Relaxed point defects in CuInHg2S4 (I-42m)

Each is one defect in a periodic cell, named by the atoms that it adds and removes. Nearby atoms may have rearranged, and its site needn't be the most stable one. Unless it was free, the lattice is the bulk crystal's, which may come from another functional.

S in place of one Cu atom (Cu5Hg12In6S25, charge +2, atomic moments summing to 0.7 μB), loosely relaxed in r2SCAN:
48
Lattice="2.8404 -8.5213 -5.8287 2.8404 8.5213 -5.8287 8.5213 -2.8404 5.8287" pbc="T T T"
S 5.693 -0.091 -11.152
Hg 8.734 -0.275 -8.619
Hg 5.433 3.117 -8.629
Hg 5.899 -3.088 -8.537
S 4.13 -4.264 -7.152
S 7.218 -1.535 -7.051
S 4.194 1.54 -7.08
In 5.627 -5.77 -5.869
Cu 8.48 2.807 -5.855
Cu 8.498 -2.927 -5.754
In 5.704 0.013 -5.797
Cu 2.856 2.892 -5.806
S 4.199 -1.545 -4.592
S 7.095 -4.272 -4.522
S 9.817 -1.495 -4.527
S 7.18 1.524 -4.492
S 4.225 4.201 -4.531
S 4.047 -7.322 -4.21
S 12.945 -4.102 -4.163
Hg 2.898 0.033 -3.077
Hg 8.507 -5.695 -2.924
Hg 5.679 -2.806 -2.93
Hg 8.511 0.058 -2.889
Hg 5.712 2.844 -2.871
Hg 11.137 -2.582 -2.724
S 9.834 -9.87 -1.558
S 1.538 -1.495 -1.601
S 6.957 -6.998 -1.36
S 4.38 -4.377 -1.364
S 10.004 -4.362 -1.332
S 7.026 -1.327 -1.347
S 4.316 1.31 -1.346
S 10.086 1.387 -1.325
S 7.049 4.404 -1.316
In 8.45 -8.513 -0.067
Cu 11.371 -5.69 -0.065
In 2.892 -2.851 -0.078
In 8.585 2.908 -0.084
In 8.504 -2.837 -0.014
Cu 5.755 0.081 -0.049
S 9.993 -7.033 1.199
S 6.98 -4.361 1.234
S 4.361 -1.285 1.191
S 7.061 1.458 1.24
S 10.018 -1.311 1.259
Hg 8.484 -5.659 2.799
Hg 5.658 -2.86 2.78
Hg 8.474 0.005 2.787

S in place of one Hg atom (Cu6Hg11In6S25, charge +2), loosely relaxed in r2SCAN:
48
Lattice="2.8404 -8.5213 -5.8287 2.8404 8.5213 -5.8287 8.5213 -2.8404 5.8287" pbc="T T T"
Hg 5.693 -2.687 -8.833
Hg 8.718 -0.275 -8.503
S 4.213 -4.106 -7.247
S 7.118 -1.515 -7.064
S 4.174 1.586 -7.013
In 5.764 -5.531 -5.948
Cu 2.9 -2.83 -5.858
In 11.346 -0.153 -5.902
Cu 8.513 -2.858 -5.765
In 5.618 0.035 -5.765
Cu 8.526 2.769 -5.789
In 5.677 5.614 -5.827
Cu 2.826 2.846 -5.735
S 4.031 -6.994 -4.678
S 7.158 -4.147 -4.45
S 12.814 -4.099 -4.536
S 4.18 -1.546 -4.455
S 9.879 -1.548 -4.474
S 7.194 1.462 -4.452
S 4.154 4.2 -4.454
S 2.858 -5.698 -3.596
Hg 8.447 5.603 -3.035
Hg 8.559 -5.644 -2.922
Hg 8.498 -0.075 -2.882
Hg 2.877 0.026 -2.937
Hg 5.687 2.827 -2.919
Hg 5.536 -2.953 -2.792
Hg 11.506 -2.717 -2.789
Hg 11.105 3.08 -2.633
S 9.996 -10.095 -1.459
S 7.07 -7.035 -1.293
S 10.052 -4.359 -1.316
S 6.998 -1.382 -1.301
S 1.392 -1.296 -1.277
S 4.347 1.337 -1.289
S 9.987 1.319 -1.263
S 6.99 4.374 -1.324
S 4.348 -4.43 -1.185
In 8.556 -2.843 -0.033
Cu 5.715 0.006 -0.003
In 8.472 2.869 0.021
S 10.225 -7.21 1.165
S 7.069 -4.407 1.278
S 9.998 -1.355 1.338
S 4.306 -1.287 1.282
S 7.005 1.348 1.322
Hg 8.53 0.039 2.918
Cu 8.49 -2.805 5.777

S in place of one Hg atom (Cu6Hg11In6S25, charge +1, atomic moments summing to 0.8 μB), loosely relaxed in r2SCAN:
48
Lattice="2.8404 -8.5213 -5.8287 2.8404 8.5213 -5.8287 8.5213 -2.8404 5.8287" pbc="T T T"
Hg 5.684 -2.697 -8.841
Hg 8.67 -0.221 -8.523
S 4.226 -4.114 -7.252
S 7.118 -1.514 -7.07
S 4.209 1.585 -6.999
In 5.762 -5.551 -5.941
Cu 2.912 -2.811 -5.884
In 11.332 -0.133 -5.893
Cu 8.507 -2.85 -5.772
In 5.622 0.03 -5.755
Cu 8.524 2.775 -5.776
In 5.696 5.613 -5.807
Cu 2.829 2.837 -5.733
S 4.043 -7.016 -4.723
S 7.148 -4.143 -4.458
S 12.807 -4.097 -4.536
S 4.194 -1.562 -4.457
S 9.88 -1.549 -4.471
S 4.16 4.195 -4.453
S 7.201 1.457 -4.442
S 2.852 -5.694 -3.659
Hg 2.887 0.019 -2.96
Hg 8.443 5.615 -3.035
Hg 8.546 -5.631 -2.923
Hg 8.503 -0.08 -2.875
Hg 5.689 2.83 -2.913
Hg 5.523 -2.983 -2.772
Hg 11.511 -2.69 -2.768
Hg 11.139 3.068 -2.625
S 9.978 -10.091 -1.45
S 7.054 -7.019 -1.296
S 10.045 -4.342 -1.321
S 7.001 -1.391 -1.292
S 1.419 -1.309 -1.279
S 4.352 1.327 -1.299
S 9.994 1.31 -1.253
S 6.992 4.368 -1.318
S 4.331 -4.434 -1.166
In 8.552 -2.848 -0.01
Cu 5.722 0.007 -0.002
In 8.479 2.867 0.024
S 10.207 -7.189 1.115
S 7.077 -4.416 1.302
S 4.299 -1.268 1.294
S 7.005 1.355 1.328
S 9.989 -1.35 1.352
Hg 8.515 0.032 2.933
Cu 8.485 -2.834 5.756

S in place of one In atom (Cu6Hg12In5S25, charge +1), loosely relaxed in r2SCAN:
48
Lattice="2.8404 -8.5213 -5.8287 2.8404 8.5213 -5.8287 8.5213 -2.8404 5.8287" pbc="T T T"
Hg 8.508 -0.122 -8.701
Hg 5.866 -2.767 -8.635
S 4.195 -4.161 -7.165
S 7.356 -1.584 -7.092
S 4.072 1.261 -6.848
In 5.66 -5.682 -5.849
Cu 8.625 -2.913 -5.834
S 5.176 -0.055 -5.769
In 11.389 -0.022 -5.819
In 5.684 5.688 -5.801
Cu 2.847 8.477 -5.803
Cu 2.823 2.84 -5.715
S 3.989 -1.364 -4.652
S 7.281 1.602 -4.596
S 4.208 -7.245 -4.513
S 7.18 -4.179 -4.544
S 12.923 -4.245 -4.47
S 9.889 -1.494 -4.481
S 4.217 4.167 -4.505
Hg 3.062 -5.604 -2.992
Hg 11.268 -3.012 -3.011
Hg 5.767 -2.772 -2.996
Hg 8.459 0.138 -3.009
Hg 5.834 2.805 -2.986
Hg 8.422 -5.756 -2.943
Hg 11.321 2.845 -2.918
Hg 2.685 0.186 -2.79
S 7.011 -1.279 -1.369
S 10.053 -10.044 -1.293
S 7.03 -7.06 -1.304
S 9.942 -4.368 -1.346
S 4.382 -4.273 -1.35
S 1.335 -1.365 -1.319
S 10.078 1.27 -1.325
S 4.363 1.394 -1.349
S 7.109 4.286 -1.305
Cu 11.299 -5.709 -0.069
Cu 5.736 -5.588 -0.02
In 8.48 -2.811 -0.041
Cu 5.66 0.027 -0.046
In 8.599 2.785 0.001
S 7.038 -4.293 1.333
S 4.376 -1.328 1.285
S 9.929 -1.322 1.334
S 7.005 1.347 1.285
S 10.036 -7.033 1.358
Hg 5.658 -2.797 2.935
Hg 8.431 0.074 2.955

Cu in place of one S atom (Cu7Hg12In6S23, charge +1), relaxed in r2SCAN:
48
Lattice="2.8404 -8.5213 -5.8287 2.8404 8.5213 -5.8287 8.5213 -2.8404 5.8287" pbc="T T T"
Hg 5.76 -2.913 -8.653
S 7.214 -1.438 -7.155
S 4.279 1.562 -7.198
S 4.19 -4.181 -7.063
Cu 2.898 2.841 -5.865
Cu 2.821 -2.841 -5.782
Cu 8.499 -2.818 -5.812
In 5.676 0.017 -5.811
In 11.356 -0.011 -5.801
In 5.68 5.674 -5.814
In 5.578 -5.754 -5.636
Cu 3.867 -7.589 -4.81
S 7.158 -4.176 -4.496
S 4.18 -1.492 -4.504
S 9.841 -1.498 -4.491
S 7.179 1.535 -4.508
S 4.189 4.173 -4.503
S 12.87 -4.201 -4.432
Hg 5.58 -8.32 -2.96
Hg 3.143 -5.843 -3.048
Hg 8.56 -5.63 -2.901
Hg 5.721 -2.781 -2.887
Hg 11.351 -2.764 -2.854
Hg 2.949 0.113 -2.93
Hg 8.507 0.055 -2.899
Hg 5.688 2.847 -2.866
S 10.038 -9.973 -1.361
S 1.393 -1.317 -1.354
S 7.042 -6.996 -1.305
S 4.351 -4.321 -1.331
S 10.048 -4.325 -1.286
S 7.03 -1.3 -1.278
S 10.057 1.36 -1.319
S 7.03 4.367 -1.292
S 4.321 1.387 -1.225
Cu 10.963 5.282 -0.39
Cu 5.684 -5.649 -0.004
In 8.53 -2.825 0.016
Cu 5.671 0.018 0.026
In 8.533 2.84 0.003
S 7.023 -4.325 1.333
S 4.277 -1.256 1.333
S 10.065 -1.321 1.289
S 7.034 1.356 1.327
S 10.096 -7.102 1.356
Hg 8.549 -5.723 2.854
Hg 5.619 -2.813 2.874
Hg 8.635 0.094 2.876

Cu in place of one S atom (Cu7Hg12In6S23, charge +3), loosely relaxed in r2SCAN:
48
Lattice="2.8404 -8.5213 -5.8287 2.8404 8.5213 -5.8287 8.5213 -2.8404 5.8287" pbc="T T T"
Hg 5.514 -3.154 -9.101
Cu 5.198 -0.561 -8.362
Hg 8.802 -0.353 -8.391
Hg 5.365 3.136 -8.402
S 4.232 1.262 -7.254
S 4.199 -4.151 -7.161
S 6.971 -1.5 -7.193
In 6.176 -5.18 -6.189
Cu 8.48 -2.85 -5.854
Cu 2.97 -2.758 -5.817
In 5.746 0.058 -5.59
S 9.793 -1.379 -4.62
S 4.271 4.089 -4.639
S 12.803 -4.059 -4.543
S 7.31 1.569 -4.501
S 7.269 -4.066 -4.351
S 4.181 -1.441 -4.434
Hg 10.837 -2.905 -3.026
Hg 8.573 -5.804 -2.927
Hg 2.809 0.139 -2.89
Hg 5.808 2.865 -2.944
Hg 5.615 -2.743 -2.839
Hg 8.526 0.041 -2.827
S 10.055 -9.957 -1.38
S 1.404 -1.321 -1.358
S 10.11 1.389 -1.361
S 7.068 -7.013 -1.29
S 10.02 -4.402 -1.266
S 4.369 -4.314 -1.276
S 7.039 -1.304 -1.288
S 4.409 1.393 -1.318
S 7.038 4.425 -1.346
Cu 11.059 5.373 -0.408
Cu 11.416 -0.036 -0.132
In 8.536 2.858 -0.093
In 8.635 -8.477 0.038
Cu 5.747 -5.641 -0.038
In 2.887 -2.759 0.029
In 8.548 -2.812 0.002
Cu 5.765 0.092 0.003
S 10.099 -1.302 1.235
S 10.17 -6.985 1.303
S 7.039 -4.309 1.289
S 4.361 -1.201 1.298
S 7.114 1.38 1.296
Hg 8.546 -5.621 2.834
Hg 5.713 -2.806 2.845
Hg 8.592 -0.056 2.841

Cu in place of one S atom (Cu7Hg12In6S23, charge -1), loosely relaxed in r2SCAN:
48
Lattice="2.8404 -8.5213 -5.8287 2.8404 8.5213 -5.8287 8.5213 -2.8404 5.8287" pbc="T T T"
Hg 5.816 -2.748 -8.725
Hg 8.117 0.426 -8.627
Hg 6.108 2.405 -8.65
S 4.193 -3.996 -7.232
S 7.242 -1.516 -7.032
S 4.177 1.504 -7.047
In 5.48 -5.82 -5.931
Cu 8.551 -2.911 -5.772
In 5.663 -0.056 -5.778
In 11.424 0.008 -5.734
Cu 3.924 -7.471 -4.908
S 7.128 -4.268 -4.586
S 12.826 -4.164 -4.502
S 4.16 -1.548 -4.47
S 9.883 -1.52 -4.473
S 7.219 1.48 -4.54
S 4.2 4.239 -4.54
Hg 5.753 2.889 -2.98
Hg 8.464 -5.662 -2.94
Hg 5.745 -2.931 -2.941
Hg 8.491 -0.012 -2.89
Hg 2.971 0.119 -2.936
Hg 11.352 -2.796 -2.801
S 10.046 -9.943 -1.36
S 1.398 -1.309 -1.374
S 4.476 1.399 -1.396
S 9.99 -4.369 -1.277
S 6.995 -1.361 -1.287
S 10.033 1.363 -1.336
S 7.057 4.398 -1.342
S 7.11 -7.012 -1.231
S 4.365 -4.295 -1.248
Cu 10.988 5.314 -0.409
Cu 11.323 -5.725 0.043
Cu 5.733 -5.641 0.035
In 2.887 -2.758 0.032
In 8.511 -2.847 0.035
Cu 5.628 -0.005 0.003
Cu 11.351 0.049 0.011
In 8.505 2.848 -0.027
S 10.02 -1.317 1.314
S 7.013 1.352 1.282
S 7.033 -4.316 1.416
S 4.183 -1.121 1.408
S 10.223 -7.193 1.45
Hg 8.646 -5.774 2.845
Hg 5.595 -2.668 2.842
Hg 8.617 0.145 2.899

Cu in place of one S atom (Cu7Hg12In6S23, charge -3), loosely relaxed in r2SCAN:
48
Lattice="2.8404 -8.5213 -5.8287 2.8404 8.5213 -5.8287 8.5213 -2.8404 5.8287" pbc="T T T"
Hg 7.336 -0.097 -9.912
Hg 5.947 -2.69 -8.664
S 4.26 -3.964 -7.296
S 7.349 -1.367 -7.041
S 4.249 1.536 -7.038
Cu 8.584 -2.845 -5.821
In 5.689 -0.062 -5.784
Cu 2.856 2.852 -5.795
In 5.41 -5.722 -5.678
Cu 8.609 2.835 -5.708
Cu 3.031 -6.444 -5.054
S 12.749 -4.273 -4.502
S 7.202 -4.164 -4.544
S 4.151 -1.557 -4.474
S 9.924 -1.513 -4.469
S 7.184 1.493 -4.452
S 4.22 4.228 -4.512
Hg 5.702 -2.95 -2.886
Hg 2.942 0.048 -2.857
Hg 8.541 -0.028 -2.889
Hg 5.663 2.851 -2.864
Hg 8.339 -5.709 -2.844
Hg 11.504 -2.749 -2.813
Hg 3.923 -6.269 -2.574
S 1.339 -1.444 -1.437
S 6.882 -7.083 -1.349
S 9.992 -4.324 -1.342
S 7.024 -1.338 -1.268
S 10.042 1.338 -1.305
S 7.08 4.383 -1.347
S 10.194 -9.949 -1.207
S 4.34 1.396 -1.248
S 4.444 -4.146 -1.044
In 8.416 -8.478 -0.085
Cu 11.346 -5.699 -0.066
Cu 11.215 5.38 -0.148
In 8.524 -2.865 0.036
Cu 5.624 -0.041 0.019
In 8.455 2.793 -0.01
In 2.901 -2.638 0.163
S 10.248 -7.348 1.171
S 10.032 -1.348 1.343
S 6.964 1.329 1.328
S 7.178 -4.421 1.439
S 4.347 -1.152 1.539
Hg 8.854 -6.018 2.813
Hg 5.812 -2.748 2.874
Hg 8.63 0.164 2.892

Cu in place of one S atom (Cu7Hg12In6S23, charge -2, atomic moments summing to 0.7 μB), relaxed in r2SCAN:
48
Lattice="2.8404 -8.5213 -5.8287 2.8404 8.5213 -5.8287 8.5213 -2.8404 5.8287" pbc="T T T"
Hg 7.333 0.044 -9.796
Hg 5.969 -2.666 -8.67
Hg 6.43 2.363 -8.422
S 4.273 -3.936 -7.315
S 7.374 -1.356 -7.054
S 4.228 1.506 -7.008
Cu 8.586 -2.84 -5.814
In 5.711 -0.084 -5.764
Cu 2.848 2.842 -5.756
In 5.42 -5.683 -5.711
Cu 8.635 2.764 -5.727
Cu 3.02 -6.404 -5.129
S 7.23 -4.189 -4.555
S 12.787 -4.261 -4.5
S 4.157 -1.562 -4.469
S 9.923 -1.508 -4.459
S 4.231 4.211 -4.502
S 7.194 1.482 -4.443
Hg 5.794 -2.884 -2.944
Hg 8.538 -0.037 -2.867
Hg 2.963 0.055 -2.853
Hg 5.681 2.837 -2.854
Hg 8.362 -5.711 -2.827
Hg 11.483 -2.774 -2.83
S 6.891 -7.122 -1.389
S 1.404 -1.446 -1.384
S 10.006 -4.327 -1.33
S 10.054 1.32 -1.289
S 7.086 4.386 -1.326
S 10.21 -9.936 -1.195
S 7.011 -1.338 -1.243
S 4.342 1.41 -1.247
S 4.517 -4.243 -1.142
Cu 11.244 5.359 -0.155
In 8.421 -8.477 -0.07
Cu 11.359 -5.708 -0.06
In 8.535 -2.865 0.04
Cu 5.608 -0.014 0.038
In 8.475 2.79 0.002
In 2.946 -2.783 0.097
S 10.23 -7.301 1.202
S 6.974 1.332 1.334
S 7.155 -4.422 1.425
S 10.028 -1.361 1.367
S 4.265 -1.184 1.471
Hg 8.787 -5.971 2.845
Hg 5.732 -2.783 2.845
Hg 8.639 0.179 2.897

Cu in place of one Hg atom (Cu7Hg11In6S24, charge -1), relaxed in r2SCAN:
48
Lattice="2.8404 -8.5213 -5.8287 2.8404 8.5213 -5.8287 8.5213 -2.8404 5.8287" pbc="T T T"
Hg 5.688 -2.837 -8.737
S 4.332 1.632 -7.299
S 4.177 -4.184 -7.131
S 7.186 -1.485 -7.143
In 5.645 0.054 -5.888
Cu 2.908 2.804 -5.905
Cu 2.865 -8.441 -5.757
In 5.624 -5.707 -5.76
Cu 2.814 -2.885 -5.758
Cu 8.53 -2.825 -5.831
S 7.176 -4.167 -4.516
S 12.857 -4.167 -4.502
S 4.188 -1.481 -4.531
S 9.882 -1.506 -4.511
S 7.171 1.508 -4.525
S 4.17 4.166 -4.531
S 4.058 -7.041 -4.363
Hg 5.622 -8.473 -2.972
Cu 2.849 -5.676 -2.921
Hg 8.508 -5.67 -2.903
Hg 5.598 -2.91 -2.873
Hg 2.825 -0.024 -2.905
Hg 8.512 -0.001 -2.927
Hg 5.661 2.826 -2.901
Hg 11.408 -2.772 -2.834
S 4.206 -4.475 -1.456
S 10.028 -10.017 -1.31
S 7.035 -7.048 -1.304
S 10.037 -4.359 -1.299
S 7.006 -1.36 -1.335
S 1.31 -1.326 -1.285
S 4.311 1.338 -1.287
S 10.03 1.334 -1.327
S 7.023 4.335 -1.314
Cu 5.635 -5.661 -0.062
In 2.861 -2.897 -0.071
In 8.514 -2.852 -0.004
Cu 5.674 -0.017 0
In 8.538 2.836 0.007
In 8.581 -8.483 0.061
S 7.003 -4.36 1.296
S 4.313 -1.367 1.3
S 10.045 -1.342 1.278
S 7.016 1.331 1.311
S 10.148 -7.145 1.462
Hg 8.589 -5.715 2.864
Hg 5.691 -2.824 2.911
Hg 8.543 -0.012 2.906

Cu in place of one In atom (Cu7Hg12In5S24, charge -2), relaxed in r2SCAN:
48
Lattice="2.8404 -8.5213 -5.8287 2.8404 8.5213 -5.8287 8.5213 -2.8404 5.8287" pbc="T T T"
Hg 5.803 -2.741 -8.667
Hg 8.411 -0.107 -8.657
Hg 5.58 2.749 -8.636
S 4.186 -4.179 -7.148
S 7.091 -1.411 -6.998
S 4.277 1.4 -6.996
Cu 8.498 -2.812 -5.865
Cu 2.877 2.805 -5.851
Cu 2.851 -8.515 -5.813
In 5.681 -5.685 -5.824
Cu 2.876 -2.806 -5.796
Cu 5.685 -0.001 -5.839
In 11.354 0.001 -5.809
Cu 8.478 2.802 -5.812
In 5.676 5.668 -5.821
S 4.281 -1.405 -4.667
S 7.077 1.403 -4.659
S 4.184 -7.17 -4.492
S 7.177 -4.171 -4.517
S 12.855 -4.179 -4.496
S 9.866 -1.516 -4.505
S 4.155 4.194 -4.505
Hg 5.551 -2.747 -2.99
Hg 2.951 -0.118 -3.002
Hg 8.427 0.113 -3.01
Hg 5.766 2.739 -3.013
Hg 8.501 -5.658 -2.91
Hg 11.371 2.826 -2.905
Hg 8.492 5.678 -2.915
Hg 11.436 -2.699 -2.832
S 10.016 -10.024 -1.318
S 7.022 -7.032 -1.321
S 4.35 -4.324 -1.324
S 10.025 -4.347 -1.318
S 7.025 -1.351 -1.339
S 1.355 -1.326 -1.323
S 4.327 1.342 -1.334
S 10.012 1.313 -1.321
S 7 4.314 -1.326
In 8.514 -2.844 -0.012
Cu 5.685 0.003 -0.022
In 8.536 2.848 0.008
S 10.046 -7.032 1.324
S 7.006 -4.357 1.313
S 10.02 -1.358 1.316
S 4.325 -1.318 1.317
S 7.02 1.339 1.312
Hg 8.556 0.002 2.915

Cu in place of one In atom (Cu7Hg12In5S24, charge -1, atomic moments summing to 0.9 μB), relaxed in r2SCAN:
48
Lattice="2.8404 -8.5213 -5.8287 2.8404 8.5213 -5.8287 8.5213 -2.8404 5.8287" pbc="T T T"
Hg 5.769 -2.754 -8.669
Hg 8.438 -0.08 -8.677
Hg 5.6 2.771 -8.661
S 4.183 -4.175 -7.144
S 7.087 -1.394 -7.019
S 4.29 1.384 -7.02
Cu 8.493 -2.8 -5.859
Cu 2.889 2.792 -5.854
Cu 2.851 -8.511 -5.82
In 5.678 -5.685 -5.822
Cu 2.878 -2.803 -5.791
Cu 5.695 0.003 -5.819
Cu 8.479 2.801 -5.817
In 5.675 5.671 -5.829
S 4.274 -1.406 -4.656
S 7.095 1.411 -4.639
S 4.181 -7.174 -4.492
S 7.167 -4.164 -4.512
S 12.863 -4.176 -4.502
S 9.872 -1.508 -4.501
S 4.159 4.187 -4.495
Hg 5.553 -2.752 -2.974
Hg 2.94 -0.106 -2.986
Hg 8.424 0.085 -2.99
Hg 5.751 2.734 -2.994
Hg 8.511 -5.662 -2.91
Hg 11.425 -2.739 -2.844
S 10.021 -10.025 -1.323
S 7.019 -7.025 -1.321
S 4.344 -4.329 -1.322
S 10.024 -4.349 -1.318
S 7.017 -1.351 -1.331
S 1.351 -1.329 -1.326
S 4.326 1.34 -1.329
S 10.023 1.303 -1.326
S 6.99 4.328 -1.331
In 8.521 -8.514 0.005
In 8.507 -2.851 -0.012
Cu 5.681 0.002 -0.018
In 8.533 2.844 0.011
S 10.044 -7.037 1.325
S 7.002 -4.359 1.314
S 10.024 -1.362 1.316
S 4.318 -1.32 1.321
S 7.016 1.336 1.31
Hg 8.536 -5.684 2.913
Hg 5.667 -2.834 2.905
Hg 8.551 0.009 2.917

Hg in place of one S atom (Cu6Hg13In6S23, charge +2), relaxed in r2SCAN:
48
Lattice="2.8404 -8.5213 -5.8287 2.8404 8.5213 -5.8287 8.5213 -2.8404 5.8287" pbc="T T T"
Hg 5.683 -2.855 -8.818
Hg 8.777 -0.264 -8.452
Hg 5.443 3.103 -8.471
S 4.179 -4.151 -7.147
S 7.129 -1.567 -7.118
S 4.156 1.436 -7.145
In 5.891 -5.476 -5.983
Cu 2.876 -2.812 -5.814
Cu 8.531 -2.848 -5.79
In 5.69 -0.001 -5.788
In 11.379 -0.022 -5.775
Cu 2.862 2.827 -5.848
In 5.664 5.693 -5.799
Hg 4.056 -7.298 -4.602
S 12.821 -4.179 -4.504
S 4.173 -1.487 -4.495
S 9.837 -1.491 -4.504
S 7.212 1.498 -4.532
S 4.182 4.158 -4.528
S 7.223 -4.143 -4.432
Hg 11.302 2.839 -2.965
Hg 5.749 2.859 -2.958
Hg 8.497 5.653 -2.959
Hg 8.594 -5.701 -2.904
Hg 11.269 -2.858 -2.909
Hg 5.675 -2.759 -2.899
Hg 8.506 0.022 -2.886
Hg 2.855 0.078 -2.938
S 10.007 -9.988 -1.367
S 1.379 -1.354 -1.376
S 7.068 -7.003 -1.282
S 10.027 -4.358 -1.281
S 4.379 -4.3 -1.283
S 7.022 -1.321 -1.295
S 10.053 1.337 -1.327
S 4.383 1.351 -1.323
S 7.013 4.359 -1.322
Cu 11.048 5.357 -0.351
Cu 5.692 -5.682 -0.014
In 8.531 -2.825 -0.002
Cu 5.709 0.029 0.004
In 8.514 2.824 -0.039
S 10.073 -7.017 1.304
S 7.009 -4.33 1.288
S 4.328 -1.275 1.293
S 10.035 -1.319 1.294
S 7.039 1.348 1.309
Hg 8.57 0.02 2.883

Hg in place of one S atom (Cu6Hg13In6S23, charge -2), relaxed in r2SCAN:
48
Lattice="2.8404 -8.5213 -5.8287 2.8404 8.5213 -5.8287 8.5213 -2.8404 5.8287" pbc="T T T"
Hg 5.794 -2.724 -8.773
Hg 7.882 0.793 -7.94
S 4.178 -4.017 -7.253
S 4.305 1.608 -7.177
S 7.151 -1.565 -6.959
Cu 2.881 2.839 -5.887
Cu 8.609 -2.9 -5.827
Cu 2.841 -2.812 -5.829
In 5.553 -0.031 -5.781
Cu 8.536 2.871 -5.752
In 5.363 -5.613 -5.6
Hg 4.434 -8.28 -4.785
S 4.18 4.241 -4.567
S 12.728 -4.234 -4.542
S 7.232 -4.127 -4.499
S 9.917 -1.522 -4.516
S 7.143 1.497 -4.523
S 4.118 -1.512 -4.413
Hg 3.567 -5.703 -3.265
Hg 8.534 -5.632 -2.956
Hg 8.493 -0.025 -2.975
Hg 5.737 -2.884 -2.859
Hg 5.578 2.821 -2.926
Hg 11.439 -2.721 -2.795
Hg 2.849 0.102 -2.828
S 1.286 -1.536 -1.563
S 10.073 -10.068 -1.427
S 10.014 1.31 -1.368
S 7.027 4.332 -1.384
S 10.027 -4.287 -1.302
S 7.016 -1.272 -1.283
S 4.262 1.472 -1.264
S 7.282 -6.923 -1.124
S 4.398 -4.2 -1.147
Cu 10.986 5.197 -0.436
In 8.468 2.785 -0.069
In 8.649 -8.623 0.007
In 8.507 -2.811 0.013
In 2.868 -2.693 0.047
Cu 5.577 0.046 -0.036
S 10.205 -7.187 1.297
S 10.043 -1.314 1.291
S 6.991 1.325 1.283
S 7.044 -4.299 1.378
S 4.258 -1.141 1.402
Hg 8.544 -5.931 2.675
Hg 5.552 -2.727 2.802
Hg 8.609 0.099 2.897

Hg in place of one S atom (Cu6Hg13In6S23, charge +1, atomic moments summing to 0.6 μB), relaxed in r2SCAN:
48
Lattice="2.8404 -8.5213 -5.8287 2.8404 8.5213 -5.8287 8.5213 -2.8404 5.8287" pbc="T T T"
Hg 5.7 -2.84 -8.815
Hg 8.662 -0.196 -8.458
Hg 5.476 3.011 -8.448
S 4.189 -4.085 -7.187
S 7.128 -1.593 -7.071
S 4.112 1.431 -7.085
In 5.699 -5.636 -5.894
Cu 8.569 -2.855 -5.814
Cu 2.87 -2.812 -5.824
In 5.685 -0.016 -5.78
In 11.402 -0.008 -5.78
S 4.199 4.192 -4.553
S 7.224 -4.166 -4.52
S 12.807 -4.193 -4.529
S 4.171 -1.499 -4.483
S 9.866 -1.49 -4.511
S 7.217 1.5 -4.547
Hg 3.993 -7.392 -4.436
Hg 5.737 -2.822 -2.955
Hg 5.727 2.859 -2.97
Hg 8.546 -5.665 -2.947
Hg 11.294 -2.867 -2.908
Hg 8.499 0.008 -2.908
Hg 2.914 0.107 -2.922
S 10.03 -9.973 -1.366
S 1.391 -1.334 -1.38
S 4.425 1.379 -1.353
S 7.034 4.369 -1.353
S 7.09 -7 -1.282
S 10.014 -4.363 -1.29
S 4.388 -4.293 -1.29
S 7.018 -1.334 -1.308
S 10.038 1.346 -1.345
Cu 11.051 5.36 -0.35
Cu 5.708 -5.675 -0.016
In 2.856 -2.796 0.021
In 8.539 -2.818 -0.001
Cu 5.703 0.029 -0.02
Cu 11.349 0.023 -0.001
In 8.493 2.82 -0.048
S 10.107 -7.032 1.332
S 7.024 -4.325 1.299
S 10.027 -1.315 1.312
S 4.329 -1.243 1.311
S 7.031 1.34 1.302
Hg 8.493 -5.682 2.867
Hg 5.668 -2.829 2.864
Hg 8.596 0.079 2.905

Hg in place of one S atom (Cu6Hg13In6S23, charge -1, atomic moments summing to 0.6 μB), loosely relaxed in r2SCAN:
48
Lattice="2.8404 -8.5213 -5.8287 2.8404 8.5213 -5.8287 8.5213 -2.8404 5.8287" pbc="T T T"
Hg 5.805 -2.697 -8.791
Hg 7.908 0.777 -8.044
S 4.22 -4.035 -7.233
S 4.154 1.491 -7.065
S 7.178 -1.533 -7.012
In 5.71 -5.594 -5.884
Cu 2.86 -2.903 -5.779
Cu 8.6 -2.873 -5.827
In 11.474 -0.105 -5.784
In 5.576 -0.079 -5.747
Hg 4.35 -7.799 -4.96
S 7.197 1.457 -4.566
S 4.179 4.252 -4.573
S 12.752 -4.206 -4.526
S 7.251 -4.128 -4.483
S 9.894 -1.52 -4.489
S 4.119 -1.555 -4.405
Hg 8.553 -5.681 -2.963
Hg 5.733 2.913 -3.043
Hg 3.169 -5.915 -2.886
Hg 5.692 -2.909 -2.866
Hg 8.476 -0.02 -2.911
Hg 2.864 0.122 -2.863
Hg 11.337 -2.818 -2.802
S 1.31 -1.462 -1.512
S 10.025 -10.056 -1.434
S 10.018 1.342 -1.368
S 4.479 1.415 -1.423
S 7.047 4.38 -1.387
S 7.026 -1.352 -1.278
S 10.023 -4.387 -1.245
S 4.378 -4.242 -1.163
S 7.259 -6.955 -1.149
Cu 10.982 5.237 -0.421
In 8.476 2.815 -0.066
In 8.522 -2.856 0.04
In 2.865 -2.698 0.027
Cu 5.62 -0.011 -0.019
Cu 11.338 0.044 -0.015
Cu 5.735 -5.646 0.053
S 10.019 -1.309 1.313
S 7.01 1.312 1.271
S 10.246 -7.259 1.384
S 7.016 -4.296 1.414
S 4.135 -1.059 1.378
Hg 8.581 -5.871 2.713
Hg 5.5 -2.636 2.747
Hg 8.588 0.097 2.931
